Relaxed surfaces of Ti7C6N (Immm)

Miller indices refer to the conventional cell with roughly a = 3.0 Å, b = 4.3 Å, c = 21.4 Å. A slab's termination, or an adsorbate's site, needn't be the most stable one. Unless it was free, the lattice is the bulk crystal's, which may come from another functional.

A (010) slab (24 C, 4 N and 28 Ti atoms), relaxed in r2SCAN:
56
Lattice="3.0499 0 0 0 21.3663 0 0 0 21.1659" pbc="T T F"
C 0 3.014 7.322
C 0 6.094 7.295
C 0 9.164 7.328
C 0 12.203 7.328
C 0 15.272 7.295
C 0 18.352 7.322
N 0 0 7.404
Ti 1.525 4.566 7.419
Ti 1.525 7.619 7.411
Ti 1.525 13.747 7.411
Ti 1.525 16.801 7.419
Ti 1.525 1.521 7.47
Ti 1.525 10.683 7.462
Ti 1.525 19.846 7.47
C 1.525 1.514 9.515
Ti 0 3.067 9.532
C 1.525 4.577 9.497
Ti 0 6.093 9.513
C 1.525 7.645 9.487
Ti 0 9.124 9.502
N 1.525 10.683 9.478
Ti 0 12.242 9.502
C 1.525 13.721 9.487
Ti 0 15.273 9.513
C 1.525 16.79 9.497
Ti 0 18.3 9.532
C 1.525 19.852 9.515
Ti 0 0 9.554
Ti 1.525 7.616 11.634
Ti 1.525 10.683 11.612
Ti 1.525 13.75 11.634
N 0 0 11.688
Ti 1.525 1.559 11.664
C 0 3.038 11.679
Ti 1.525 4.59 11.653
C 0 6.107 11.668
C 0 9.169 11.651
C 0 12.197 11.651
C 0 15.26 11.668
Ti 1.525 16.776 11.653
C 0 18.328 11.679
Ti 1.525 19.808 11.664
Ti 0 0 13.703
Ti 0 6.118 13.747
Ti 0 9.163 13.696
Ti 0 12.204 13.696
Ti 0 15.249 13.747
C 1.525 1.519 13.838
Ti 0 3.064 13.755
C 1.525 7.669 13.844
N 1.525 10.683 13.762
C 1.525 13.697 13.844
Ti 0 18.303 13.755
C 1.525 19.847 13.838
C 1.525 4.589 13.871
C 1.525 16.778 13.871

A (010) slab with H added as an adsorbate (48 C, 1 H, 8 N and 56 Ti atoms), relaxed in r2SCAN with the first 56 atoms held:
113
Lattice="6.0998 0 0 0 21.3663 0 0 0 21.1659" pbc="T T F"
C 0 6.094 6.045
C 3.05 6.094 6.045
C 0 15.272 6.045
C 3.05 15.272 6.045
C 0 3.014 6.072
C 3.05 3.014 6.072
C 0 9.164 6.078
C 3.05 9.164 6.078
C 0 12.203 6.078
C 3.05 12.203 6.078
C 0 18.352 6.072
C 3.05 18.352 6.072
N 0 0 6.154
N 3.05 0 6.154
Ti 1.525 1.521 6.22
Ti 4.575 1.521 6.22
Ti 1.525 4.566 6.169
Ti 4.575 4.566 6.169
Ti 1.525 7.619 6.161
Ti 4.575 7.619 6.161
Ti 1.525 10.683 6.212
Ti 4.575 10.683 6.212
Ti 1.525 13.747 6.161
Ti 4.575 13.747 6.161
Ti 1.525 16.801 6.169
Ti 4.575 16.801 6.169
Ti 1.525 19.846 6.22
Ti 4.575 19.846 6.22
C 1.525 4.577 8.247
C 4.575 4.577 8.247
C 1.525 7.645 8.237
C 4.575 7.645 8.237
N 1.525 10.683 8.228
N 4.575 10.683 8.228
C 1.525 13.721 8.237
C 4.575 13.721 8.237
C 1.525 16.79 8.247
C 4.575 16.79 8.247
Ti 0 0 8.304
Ti 3.05 0 8.304
C 1.525 1.514 8.265
C 4.575 1.514 8.265
Ti 0 3.067 8.282
Ti 3.05 3.067 8.282
Ti 0 6.093 8.263
Ti 3.05 6.093 8.263
Ti 0 9.124 8.252
Ti 3.05 9.124 8.252
Ti 0 12.242 8.252
Ti 3.05 12.242 8.252
Ti 0 15.273 8.263
Ti 3.05 15.273 8.263
Ti 0 18.3 8.282
Ti 3.05 18.3 8.282
C 1.525 19.852 8.265
C 4.575 19.852 8.265
Ti 1.525 1.548 10.411
Ti 4.575 1.54 10.399
C 0.002 3.037 10.438
C 3.048 3.037 10.438
Ti 1.525 4.586 10.409
Ti 4.575 4.591 10.405
C 0.004 6.107 10.43
C 3.046 6.107 10.43
Ti 1.525 7.624 10.382
Ti 4.575 7.63 10.371
C 3.051 9.173 10.4
C 6.099 9.173 10.4
Ti 1.525 10.689 10.356
Ti 4.575 10.69 10.358
C 0 12.199 10.4
C 3.05 12.199 10.4
Ti 1.525 13.752 10.383
Ti 4.575 13.752 10.384
C 0 15.26 10.419
C 3.05 15.26 10.419
Ti 1.525 16.775 10.404
Ti 4.575 16.776 10.404
C 0 18.325 10.429
C 3.05 18.325 10.429
Ti 1.525 19.803 10.409
Ti 4.575 19.802 10.411
N 0 21.363 10.438
N 3.05 21.363 10.438
Ti 0.003 9.18 12.442
Ti 3.046 9.18 12.442
Ti 0 12.209 12.445
Ti 3.05 12.209 12.445
Ti 3.078 3.028 12.492
Ti 6.072 3.028 12.492
Ti 3.078 6.156 12.487
Ti 6.072 6.156 12.487
N 1.525 10.689 12.516
N 4.575 10.689 12.513
Ti 0 15.248 12.498
Ti 3.05 15.248 12.498
Ti 0 18.298 12.505
Ti 3.049 18.298 12.505
Ti 0.003 21.352 12.452
Ti 3.047 21.352 12.452
C 1.525 1.508 12.587
C 4.575 1.521 12.585
C 4.575 4.592 12.617
C 1.525 7.687 12.592
C 4.575 7.678 12.599
C 1.525 13.699 12.595
C 4.575 13.699 12.596
C 1.525 16.777 12.624
C 4.575 16.777 12.623
C 1.525 19.844 12.591
C 4.575 19.845 12.592
C 1.525 4.6 12.683
H 1.525 4.408 13.786

A (107) slab (24 C, 4 N and 28 Ti atoms), relaxed in r2SCAN:
56
Lattice="4.3106 0 0 -2.1553 15.1023 0 0 0 21.2133" pbc="T T F"
C 0 2.139 7.324
C 2.155 4.317 7.318
C 0 6.489 7.318
C 0 15.08 7.334
Ti 2.155 2.148 7.434
Ti 0 4.312 7.427
Ti 2.155 6.48 7.432
C 2.155 8.665 7.366
C 0 10.806 7.372
N 2.155 12.935 7.417
Ti 0 8.643 7.451
Ti 2.155 10.806 7.512
Ti 0 12.947 7.49
Ti 2.155 15.081 7.462
Ti 0 2.161 9.537
C 2.155 2.155 9.517
C 0 4.319 9.508
Ti 2.155 4.309 9.524
Ti 0 6.458 9.526
C 2.155 6.491 9.512
C 0 8.649 9.524
Ti 2.155 8.606 9.539
N 2.155 10.792 9.521
C 0 12.937 9.526
C 2.155 15.092 9.524
Ti 2.155 0.021 9.559
Ti 0 10.791 9.56
Ti 2.155 12.979 9.569
Ti 2.155 6.447 11.645
Ti 0 0.015 11.69
C 2.155 0.004 11.705
C 0 2.168 11.696
Ti 2.155 2.163 11.676
Ti 0 4.303 11.654
C 2.155 4.334 11.689
C 0 6.488 11.688
Ti 0 8.635 11.653
N 2.155 8.633 11.692
C 0 10.777 11.69
Ti 2.155 10.82 11.674
C 2.155 12.935 11.701
Ti 0 12.968 11.687
Ti 0 6.478 13.723
Ti 2.155 8.62 13.701
Ti 2.155 0.011 13.786
Ti 0 2.175 13.78
Ti 2.155 4.345 13.751
N 2.155 6.491 13.796
C 0 8.619 13.842
Ti 0 10.783 13.763
C 2.155 10.761 13.847
Ti 2.155 12.945 13.781
C 0 0.006 13.895
C 2.155 2.184 13.889
C 0 4.346 13.88
C 0 12.937 13.896

A (107) slab with H added as an adsorbate (48 C, 1 H, 8 N and 56 Ti atoms), relaxed in r2SCAN with the first 56 atoms held:
113
Lattice="8.6212 0 0 -2.1553 15.1023 0 0 0 21.2133" pbc="T T F"
C 0 2.139 6.074
C 4.311 2.139 6.074
C 2.155 4.317 6.068
C 6.466 4.317 6.068
C 0 6.489 6.068
C 4.311 6.489 6.068
C 2.155 8.665 6.116
C 6.466 8.665 6.116
C 0 10.806 6.122
C 4.311 10.806 6.122
C 0 15.08 6.084
C 4.311 15.08 6.084
Ti 2.155 2.148 6.184
Ti 6.466 2.148 6.184
Ti 0 4.312 6.177
Ti 4.311 4.312 6.177
Ti 2.155 6.48 6.182
Ti 6.466 6.48 6.182
Ti 0 8.643 6.201
Ti 4.311 8.643 6.201
Ti 0 12.947 6.24
N 2.155 12.935 6.167
Ti 4.311 12.947 6.24
N 6.466 12.935 6.167
Ti 2.155 15.081 6.212
Ti 6.466 15.081 6.212
Ti 2.155 10.806 6.262
Ti 6.466 10.806 6.262
Ti 2.155 0.021 8.309
Ti 6.466 0.021 8.309
Ti 0 2.161 8.287
C 2.155 2.155 8.267
Ti 4.311 2.161 8.287
C 6.466 2.155 8.267
C 0 4.319 8.258
Ti 2.155 4.309 8.274
C 4.311 4.319 8.258
Ti 6.466 4.309 8.274
Ti 0 6.458 8.276
C 2.155 6.491 8.262
Ti 4.311 6.458 8.276
C 6.466 6.491 8.262
C 0 8.649 8.274
Ti 2.155 8.606 8.289
C 4.311 8.649 8.274
Ti 6.466 8.606 8.289
Ti 0 10.791 8.31
N 2.155 10.792 8.271
Ti 4.311 10.791 8.31
N 6.466 10.792 8.271
C 0 12.937 8.276
C 4.311 12.937 8.276
Ti 2.155 12.979 8.319
Ti 6.466 12.979 8.319
C 2.155 15.092 8.274
C 6.466 15.092 8.274
Ti 4.314 0.009 10.44
Ti 8.618 0.009 10.439
Ti 2.154 2.156 10.436
Ti 6.466 2.162 10.416
Ti -0.002 4.31 10.405
Ti 4.312 4.308 10.405
C 6.466 4.338 10.438
C -0.001 6.492 10.437
Ti 2.156 6.461 10.389
C 4.312 6.492 10.436
Ti 6.466 6.454 10.391
Ti -0.001 8.638 10.4
N 2.156 8.632 10.444
Ti 4.312 8.638 10.401
N 6.466 8.635 10.442
C 0 10.777 10.441
Ti 2.156 10.814 10.422
C 4.311 10.776 10.44
Ti 6.466 10.817 10.422
Ti 0.001 12.955 10.433
Ti 4.311 12.962 10.437
C 2.156 0.005 10.464
C 6.466 0.003 10.455
C 0.001 2.168 10.46
C 4.309 2.168 10.461
C 2.155 4.332 10.453
C 2.156 12.933 10.45
C 6.465 12.933 10.45
Ti 6.467 0.001 12.535
Ti -0.042 2.178 12.521
Ti 4.355 2.177 12.523
Ti 2.156 4.402 12.495
Ti 6.467 4.358 12.499
Ti -0.009 6.489 12.473
Ti 4.32 6.489 12.473
N 6.467 6.496 12.545
Ti 2.155 8.622 12.453
Ti 6.466 8.625 12.452
Ti 0.001 10.779 12.513
Ti 4.31 10.781 12.513
Ti 2.16 12.938 12.53
Ti 6.462 12.94 12.531
Ti 0.002 15.064 12.526
C 6.469 2.187 12.639
C -0.006 4.358 12.632
C 4.319 4.359 12.632
N 2.156 6.493 12.551
C 0 8.622 12.598
C 4.312 8.621 12.597
C 2.156 10.759 12.602
C 6.466 10.76 12.6
C 0.002 12.939 12.642
C 4.312 12.933 12.645
C 2.164 15.1 12.648
C 6.46 15.099 12.648
C 2.16 2.199 12.702
H 2.075 1.931 13.788
